Relaxed structures from a DFT study of these cases:
- a Si dangling bond (backed by three O) with added F near the interface of SiO2 on Si(001) (model 4)
- a Si dangling bond (backed by three O) near the interface of SiO2 on Si(001) (model 4)

They can include metastable forms and reference structures, such as a clean host or a free molecule. Learned potentials proposed many of the starting structures, and made any amorphous part.

A periodic cell (FH5O109Si165), relaxed in r2SCAN:
280
Lattice="11.5491 0 0 0 11.5491 0 0.6552 -0.0234 34.7783" pbc="T T T"
Si 10.503 0.017 0.225
O 7.77 7.349 0.255
Si 6.179 11.214 0.363
O 9.934 1.506 0.524
Si 6.216 7.727 0.542
Si 1.322 0.007 0.774
Si 1.335 3.957 0.794
O 6.252 1.204 0.893
Si 10.492 4.207 0.927
O 5.555 6.349 1.084
Si 1.499 7.697 1.053
Si 10.654 7.717 1.056
O 9.709 10.76 1.389
O 5.914 3.776 1.665
Si 1.876 1.954 2.018
Si 9.83 2.269 2.008
Si 6.009 9.553 2.023
Si 5.984 2.202 2.167
Si 1.997 5.728 2.229
Si 1.95 9.699 2.156
Si 5.857 5.301 2.294
Si 9.957 5.919 2.351
Si 9.889 9.452 2.364
Si 3.919 1.885 3.331
Si 7.935 1.95 3.444
Si 4.01 9.602 3.351
Si 0.091 1.924 3.53
Si 7.885 5.728 3.481
Si 7.851 9.511 3.516
Si 3.933 5.636 3.579
Si 0.209 9.634 3.733
Si 0.224 5.757 3.762
Si 3.987 7.673 4.792
Si 4.004 11.523 4.754
Si 7.896 11.524 4.787
Si 3.93 3.708 4.883
Si 7.914 3.82 4.88
Si 7.82 7.62 4.893
Si 0.161 0.046 4.965
Si 0.149 3.78 4.984
Si 0.205 7.695 5.046
Si 5.939 11.541 6.141
Si 5.922 3.789 6.178
Si 5.884 7.658 6.211
Si 2.134 11.538 6.24
Si 2.079 3.758 6.314
Si 9.772 3.812 6.308
Si 2.156 7.683 6.306
Si 9.752 7.661 6.27
Si 9.755 11.528 6.258
Si 5.919 9.61 7.541
Si 5.94 1.886 7.568
Si 9.759 1.883 7.643
Si 2.114 5.724 7.622
Si 5.902 5.719 7.557
Si 9.774 5.746 7.632
Si 2.119 9.62 7.634
Si 9.761 9.591 7.609
Si 2.109 1.863 7.67
Si 7.824 5.74 8.939
Si 7.826 9.587 8.941
Si 4.048 1.899 8.988
Si 7.832 1.894 8.98
Si 11.7 1.87 8.987
Si 0.168 5.736 8.963
Si 4.028 5.718 8.981
Si 4.045 9.613 8.988
Si 11.702 9.583 8.96
Si 7.841 3.839 10.323
Si 11.707 3.816 10.332
Si 11.714 7.649 10.326
Si 4.035 7.652 10.328
Si 7.835 7.656 10.308
Si 7.831 11.498 10.307
Si 11.679 11.498 10.336
Si 4.039 3.817 10.366
Si 4.04 11.538 10.353
Si 2.085 3.81 11.693
Si 5.963 3.84 11.734
Si 9.767 3.848 11.685
Si 2.099 7.628 11.68
Si 5.947 7.641 11.715
Si 9.768 7.651 11.667
Si 2.075 11.499 11.659
Si 5.96 11.53 11.719
Si 9.736 11.515 11.679
Si 2.052 1.868 13.015
Si 9.703 1.917 13.02
Si 2.098 9.565 13
Si 5.922 9.582 13.036
Si 9.766 9.577 13.013
Si 6.016 1.915 13.077
Si 2.099 5.716 13.089
Si 5.973 5.74 13.138
Si 9.776 5.758 13.088
Si 4.031 1.806 14.287
Si 11.621 1.894 14.328
Si 11.72 9.595 14.328
Si 3.995 9.508 14.388
Si 7.845 9.613 14.367
Si 4.025 5.69 14.475
Si 7.897 5.774 14.543
Si 11.707 5.768 14.45
Si 7.895 2.004 14.558
Si 3.98 3.657 15.69
Si 11.614 3.784 15.728
Si 4.052 11.452 15.672
Si 7.923 11.514 15.734
Si 11.698 11.521 15.666
Si 3.985 7.628 15.826
Si 11.705 7.745 15.773
Si 7.832 7.768 15.809
Si 8.007 3.941 16.078
Si 2.104 0.285 16.898
Si 2.02 3.363 16.869
Si 5.987 0.046 17.015
Si 9.774 8.135 17.075
Si 9.839 11.262 17.072
O 6.792 4 17.213
Si 5.915 7.601 17.172
Si 2.042 7.71 17.173
Si 5.439 3.115 17.431
Si 9.966 3.963 17.42
O 5.94 1.581 17.541
O 2.047 1.829 17.451
O 9.827 9.698 17.571
H 5.949 6.261 17.812
O 1.98 4.329 18.17
O 2.144 10.892 18.213
O 6.081 10.643 18.346
O 9.907 0.713 18.367
O 9.749 7.199 18.412
Si 1.861 5.881 18.596
O 4.648 3.324 18.837
Si 2.441 9.415 18.802
Si 5.598 9.178 18.869
Si 9.836 2.218 18.995
Si 10.36 5.795 18.968
O 4.009 9.257 19.174
O 0.395 6.008 19.291
O 3.125 6.114 19.566
O 8.421 2.372 19.782
O 11.015 2.469 20.099
O 1.657 9.439 20.226
O 6.326 8.81 20.281
F 10.17 9.653 20.292
Si 4.577 2.812 20.377
O 9.659 5.545 20.413
O 5.434 6.363 20.727
O 0.909 0.443 20.791
O 3.609 1.586 20.827
O 6.029 2.265 20.782
Si 3.961 5.723 20.876
Si 7.564 2.43 21.146
O 4.111 4.14 21.175
Si 6.326 7.572 21.33
Si 11.699 1.744 21.373
Si 1.395 10.555 21.376
O 7.833 7.074 21.546
Si 9.3 6.438 21.721
Si 10.371 9.25 21.803
O 7.727 3.839 21.936
O 10.367 7.64 21.922
O 3.111 6.362 22.077
O 8.029 1.284 22.198
O 1.012 2.825 22.235
O 2.745 10.948 22.187
Si 3.633 0.774 22.273
O 11.781 9.879 22.299
O 10.62 1.127 22.397
H 4.994 0.387 22.637
O 9.104 9.874 22.584
O 5.684 7.978 22.757
O 9.341 5.497 23.049
Si 9.283 1.395 23.232
Si 8.447 4.178 23.347
O 3.05 1.78 23.419
Si 1.919 2.927 23.596
Si 2.845 5.989 23.613
O 9.32 2.902 23.836
O 2.553 4.408 23.785
O 1.552 6.869 24.053
Si 8.737 10.265 24.107
Si 5.389 7.546 24.284
O 9.161 0.265 24.374
O 4.196 6.452 24.407
O 7.152 10.159 24.351
O 7.346 4.457 24.5
O 1.046 2.639 24.942
O 6.748 6.944 24.953
O 9.545 9.23 25.032
O 5.031 8.872 25.145
Si 0.915 7.073 25.515
Si 6.11 10.009 25.576
Si 7.238 5.575 25.652
O 11.166 6.117 25.737
O 11.964 8.591 25.839
O 5.221 2.42 25.919
O 5.304 11.373 25.868
H 5.46 3.299 26.235
Si 10.469 9.046 26.336
O 8.65 5.686 26.409
Si 0.935 2.312 26.518
O 2.105 6.576 26.493
Si 5.505 1.12 26.82
O 11.266 1.288 26.791
O 6.133 5.13 26.768
Si 10.057 6.254 26.921
O 6.99 9.553 26.877
O 2.288 1.592 27.018
O 10.393 10.405 27.162
O 9.898 7.835 27.258
O 7.016 1.057 27.392
O 0.715 3.634 27.424
Si 10.656 0.263 27.877
O 2.7 10.699 27.929
Si 2.596 6.6 28.021
O 4.532 1.035 28.134
Si 5.725 5.928 28.133
O 4.133 6.128 28.142
Si 2.945 0.737 28.208
O 10.578 5.459 28.229
O 6.567 7.308 28.23
O 4.869 9.249 28.236
Si 6.444 8.925 28.265
O 9.345 0.956 28.494
O 2.461 8.124 28.52
Si 11.92 4.639 28.642
Si 3.355 9.445 28.703
Si 7.817 1.352 28.752
O 1.633 5.634 28.88
O 7.629 2.921 29.113
O 11.636 11.46 29.107
O 6.178 5.088 29.42
O 7.229 9.537 29.535
O 2.302 1.107 29.668
O 7.245 0.539 30.021
O 11.66 3.895 30.04
Si 6.735 3.766 30.151
Si 0.949 0.464 30.346
O 3.434 9.759 30.269
O 5.445 2.96 30.72
Si 7.304 10.639 30.732
H 7.091 6.859 30.758
O 11.601 1.543 31.139
O 7.654 4.23 31.401
O 1.324 10.809 31.369
Si 11.657 3.125 31.456
O 6.892 7.47 31.472
Si 2.542 9.77 31.6
O 8.676 10.586 31.606
O 6.034 10.517 31.72
O 2.012 8.288 32.004
Si 5.005 2.605 32.246
O 4.359 7.106 32.224
O 4.518 1.08 32.328
O 1.437 3.307 32.336
O 10.432 3.639 32.367
Si 5.911 7.012 32.666
O 3.59 10.231 32.736
Si 4.937 11.118 32.74
O 3.903 3.647 32.779
O 2.199 5.724 32.794
Si 2.871 7.191 32.849
Si 7.18 4.207 32.965
Si 9.217 10.315 33.113
O 6.309 2.857 33.185
Si 2.45 4.172 33.239
O 6.244 5.508 33.169
O 9.541 8.731 33.153
O 10.053 6.117 33.271
O 10.603 11.079 33.533
Si 10.008 4.52 33.668
O 6.149 8.042 33.901
O 8.441 4.175 33.953
Si 9.782 7.475 34.138
O 8.089 10.801 34.18
H 2.742 0.059 34.298
O 5.481 11.107 34.252
O 2.931 7.67 34.386

A periodic cell (FH5O109Si165), relaxed in HSE06:
280
Lattice="11.5491 0 0 0 11.5491 0 0.6552 -0.0234 34.7783" pbc="T T T"
Si 10.501 0.011 0.254
O 7.784 7.354 0.292
Si 6.172 11.209 0.379
O 9.939 1.498 0.561
Si 6.229 7.719 0.578
Si 1.326 3.952 0.818
Si 1.316 11.547 0.811
O 6.23 1.191 0.924
Si 10.488 4.2 0.953
O 5.572 6.343 1.118
Si 1.488 7.698 1.095
Si 10.65 7.709 1.107
O 9.712 10.743 1.408
O 5.915 3.769 1.7
Si 1.872 1.953 2.041
Si 9.833 2.265 2.038
Si 6.005 9.551 2.044
Si 5.978 2.196 2.193
Si 1.94 9.697 2.197
Si 5.858 5.292 2.324
Si 1.989 5.721 2.251
Si 9.952 5.906 2.381
Si 9.886 9.451 2.398
Si 3.911 1.885 3.352
Si 4.007 9.6 3.373
Si 7.933 1.948 3.464
Si 7.882 5.721 3.51
Si 7.844 9.514 3.538
Si 0.093 1.924 3.554
Si 3.926 5.632 3.595
Si 0.221 5.75 3.784
Si 0.203 9.634 3.766
Si 3.981 7.67 4.805
Si 4 11.522 4.77
Si 7.893 11.524 4.806
Si 3.925 3.706 4.899
Si 7.911 3.814 4.9
Si 7.815 7.62 4.909
Si 0.158 0.048 4.989
Si 0.147 3.777 5.005
Si 0.198 7.69 5.064
Si 5.917 3.787 6.189
Si 5.877 7.657 6.221
Si 5.935 11.542 6.154
Si 2.077 3.756 6.329
Si 9.769 3.808 6.322
Si 2.152 7.681 6.317
Si 9.746 7.658 6.281
Si 2.133 11.538 6.255
Si 9.751 11.529 6.273
Si 5.914 9.61 7.547
Si 5.935 1.886 7.576
Si 2.111 5.723 7.629
Si 5.897 5.718 7.562
Si 9.769 5.744 7.64
Si 2.116 9.619 7.641
Si 9.757 9.589 7.615
Si 2.107 1.862 7.68
Si 9.755 1.882 7.654
Si 7.818 5.739 8.94
Si 7.821 9.585 8.941
Si 4.046 1.9 8.993
Si 7.827 1.894 8.984
Si 11.698 1.87 8.99
Si 4.025 5.718 8.983
Si 11.713 5.735 8.963
Si 4.042 9.612 8.991
Si 11.699 9.582 8.961
Si 7.837 3.84 10.32
Si 11.703 3.817 10.329
Si 11.711 7.647 10.322
Si 4.032 7.65 10.326
Si 7.83 7.654 10.304
Si 7.826 11.496 10.303
Si 11.676 11.497 10.333
Si 4.035 3.818 10.365
Si 4.037 11.538 10.351
Si 2.081 3.812 11.686
Si 5.959 3.841 11.728
Si 9.763 3.85 11.676
Si 2.095 7.626 11.673
Si 5.943 7.639 11.708
Si 9.765 7.65 11.657
Si 2.072 11.5 11.65
Si 5.957 11.53 11.711
Si 9.732 11.515 11.669
Si 2.046 1.869 13.002
Si 9.696 1.918 13.003
Si 2.097 9.565 12.986
Si 5.917 9.582 13.022
Si 9.765 9.576 12.996
Si 6.016 1.915 13.064
Si 2.095 5.717 13.079
Si 5.97 5.74 13.129
Si 9.773 5.759 13.076
Si 4.027 1.805 14.264
Si 11.613 1.896 14.308
Si 7.844 9.613 14.341
Si 11.719 9.596 14.307
Si 11.702 5.769 14.436
Si 3.991 9.506 14.371
Si 7.893 2.005 14.541
Si 4.022 5.69 14.461
Si 7.896 5.775 14.527
Si 4.048 11.454 15.647
Si 11.69 11.523 15.639
Si 3.972 3.653 15.665
Si 11.6 3.783 15.709
Si 7.924 11.511 15.706
Si 3.983 7.628 15.807
Si 11.708 7.75 15.75
Si 7.829 7.773 15.783
Si 8 3.94 16.058
Si 2.01 3.363 16.836
Si 2.097 0.289 16.865
Si 5.987 0.045 16.981
Si 9.774 8.14 17.041
Si 9.835 11.261 17.046
Si 5.917 7.608 17.146
O 6.777 4.004 17.18
Si 2.042 7.713 17.155
O 2.038 1.83 17.412
Si 5.434 3.108 17.402
Si 9.955 3.956 17.405
O 5.951 1.582 17.491
O 9.826 9.699 17.541
H 5.962 6.269 17.784
O 1.982 4.338 18.126
O 2.128 10.891 18.173
O 9.899 0.718 18.335
O 6.084 10.646 18.312
O 9.745 7.191 18.365
Si 1.854 5.88 18.57
O 4.646 3.294 18.811
Si 5.596 9.187 18.84
Si 2.439 9.426 18.773
Si 10.351 5.795 18.933
Si 9.84 2.211 18.983
O 4.008 9.274 19.127
O 0.384 6 19.25
O 3.107 6.106 19.552
O 8.436 2.366 19.785
O 11.027 2.453 20.078
O 1.671 9.455 20.201
O 6.31 8.819 20.256
F 10.15 9.669 20.295
Si 4.584 2.804 20.355
O 9.65 5.56 20.378
O 5.414 6.381 20.704
O 0.918 0.445 20.8
O 3.617 1.588 20.824
O 6.035 2.256 20.754
Si 3.952 5.721 20.854
Si 7.563 2.424 21.135
O 4.129 4.141 21.139
Si 6.316 7.582 21.304
Si 11.697 1.743 21.366
Si 1.406 10.554 21.363
O 7.821 7.077 21.504
Si 9.286 6.445 21.685
Si 10.372 9.251 21.796
O 7.712 3.832 21.926
O 10.352 7.643 21.898
O 3.1 6.343 22.059
O 8.019 1.284 22.193
O 0.998 2.822 22.24
O 2.755 10.944 22.175
Si 3.634 0.774 22.265
O 11.793 9.864 22.274
O 10.606 1.129 22.375
H 4.995 0.394 22.638
O 9.124 9.873 22.602
O 5.689 7.981 22.738
O 9.326 5.5 23.009
Si 9.277 1.4 23.217
Si 8.443 4.181 23.325
O 3.038 1.775 23.408
Si 1.916 2.924 23.592
Si 2.844 5.982 23.597
O 9.322 2.91 23.808
O 2.557 4.402 23.772
O 1.553 6.857 24.044
Si 8.755 10.275 24.118
Si 5.391 7.548 24.262
O 9.162 0.28 24.365
O 4.195 6.461 24.378
O 7.176 10.154 24.372
O 7.364 4.46 24.494
O 1.06 2.642 24.948
O 6.742 6.936 24.931
O 9.572 9.259 25.05
O 5.045 8.871 25.129
Si 0.924 7.066 25.506
Si 7.245 5.58 25.64
Si 6.122 10 25.582
O 11.173 6.118 25.731
O 11.983 8.585 25.833
O 5.222 2.41 25.915
O 5.322 11.366 25.871
H 5.468 3.286 26.225
Si 10.499 9.048 26.345
O 8.653 5.708 26.396
Si 0.937 2.305 26.519
O 2.112 6.567 26.481
Si 5.507 1.116 26.819
O 11.27 1.279 26.778
O 6.144 5.134 26.757
Si 10.065 6.257 26.913
O 6.98 9.539 26.893
O 2.281 1.581 27.027
O 10.435 10.393 27.189
O 9.923 7.835 27.257
O 7.01 1.072 27.402
O 0.709 3.617 27.433
Si 10.666 0.267 27.877
O 2.7 10.69 27.942
Si 2.602 6.586 28.007
O 4.528 1.028 28.123
Si 5.726 5.916 28.126
O 4.133 6.105 28.129
Si 2.945 0.727 28.211
O 10.579 5.452 28.216
O 6.553 7.3 28.243
Si 6.437 8.914 28.282
O 4.868 9.248 28.258
O 9.347 0.958 28.468
O 2.47 8.108 28.506
Si 11.918 4.635 28.638
Si 3.35 9.432 28.711
Si 7.825 1.347 28.756
O 1.633 5.627 28.863
O 7.638 2.906 29.143
O 11.635 11.496 29.12
O 6.175 5.065 29.403
O 7.225 9.52 29.553
O 2.317 1.098 29.674
O 7.278 0.517 30.019
O 11.66 3.91 30.044
Si 6.735 3.764 30.159
O 3.412 9.729 30.277
Si 0.96 0.477 30.356
O 5.444 2.972 30.742
Si 7.311 10.627 30.743
H 7.105 6.862 30.805
O 11.634 1.566 31.155
O 7.65 4.252 31.401
O 1.32 10.812 31.369
Si 11.676 3.148 31.463
O 6.881 7.479 31.502
Si 2.535 9.774 31.611
O 8.668 10.567 31.636
O 6.029 10.535 31.717
O 2.012 8.3 32.043
Si 5.014 2.62 32.269
O 1.459 3.342 32.331
O 4.36 7.126 32.278
O 4.533 1.098 32.354
O 10.46 3.661 32.382
Si 5.913 7.019 32.702
O 3.586 10.262 32.731
Si 4.941 11.132 32.745
O 3.914 3.651 32.822
O 2.217 5.737 32.841
Si 2.871 7.21 32.894
Si 7.191 4.22 32.966
Si 9.216 10.315 33.143
O 6.326 2.872 33.191
O 6.253 5.513 33.184
O 9.554 8.737 33.196
Si 2.46 4.182 33.264
O 10.075 6.128 33.308
O 10.599 11.086 33.561
Si 10.023 4.529 33.684
O 8.455 4.185 33.945
O 6.163 8.035 33.94
Si 9.794 7.479 34.176
O 8.091 10.804 34.208
H 2.747 0.022 34.342
O 5.487 11.098 34.254
O 2.909 7.692 34.426
